Relaxed surfaces of AlN5Ti4 (I4/mmm)

Miller indices refer to the conventional cell with roughly a = 3.0 Å, c = 21.0 Å. A slab's termination, or an adsorbate's site, needn't be the most stable one. Unless it was free, the lattice is the bulk crystal's, which may come from another functional.

A (001) slab (1 Al, 5 N and 4 Ti atoms), relaxed in r2SCAN with the first 2 atoms held:
10
Lattice="2.9696 0 0 0 2.9696 0 0 0 23.2091" pbc="T T F"
N 0 0 11.556
Ti 1.485 1.485 11.573
N 0 0 7.298
Al 1.485 1.485 7.395
N 1.485 1.485 9.378
Ti 0 0 9.482
Ti 0 0 13.667
N 1.485 1.485 13.696
Ti 1.485 1.485 15.694
N 0 0 15.857

A (110) slab (5 Al, 25 N and 20 Ti atoms), relaxed in r2SCAN:
50
Lattice="4.1996 0 0 -2.0998 10.5302 0 0 0 23.0993" pbc="T T F"
N 2.1 4.187 7.232
N 0 6.343 7.232
N 0 1.989 7.309
N 2.1 8.542 7.309
Ti 0 4.233 7.425
Ti 2.1 6.298 7.425
Al 0 0 7.539
N 2.1 0 7.497
Ti 2.1 2.114 7.468
Ti 0 8.417 7.468
N 0 4.215 9.438
Ti 2.1 4.231 9.42
Ti 0 6.299 9.42
N 2.1 6.315 9.438
N 0 0 9.521
Al 2.1 0 9.506
N 2.1 2.053 9.457
Ti 0 2.158 9.468
Ti 2.1 8.372 9.468
N 0 8.477 9.457
Al 0 0 11.55
N 2.1 0 11.55
N 0 2.035 11.55
Ti 2.1 2.161 11.55
Ti 0 4.23 11.55
N 2.1 4.213 11.55
N 0 6.317 11.55
Ti 2.1 6.3 11.55
Ti 0 8.369 11.55
N 2.1 8.495 11.55
N 0 0 13.578
Al 2.1 0 13.593
N 2.1 2.053 13.643
Ti 0 2.158 13.631
Ti 2.1 8.372 13.631
N 0 8.477 13.643
N 0 4.215 13.661
Ti 2.1 4.231 13.68
Ti 0 6.299 13.68
N 2.1 6.315 13.661
Al 0 0 15.561
N 2.1 0 15.602
Ti 2.1 2.114 15.631
Ti 0 8.417 15.631
Ti 0 4.233 15.675
Ti 2.1 6.298 15.675
N 0 1.989 15.79
N 2.1 8.542 15.79
N 2.1 4.187 15.867
N 0 6.343 15.867
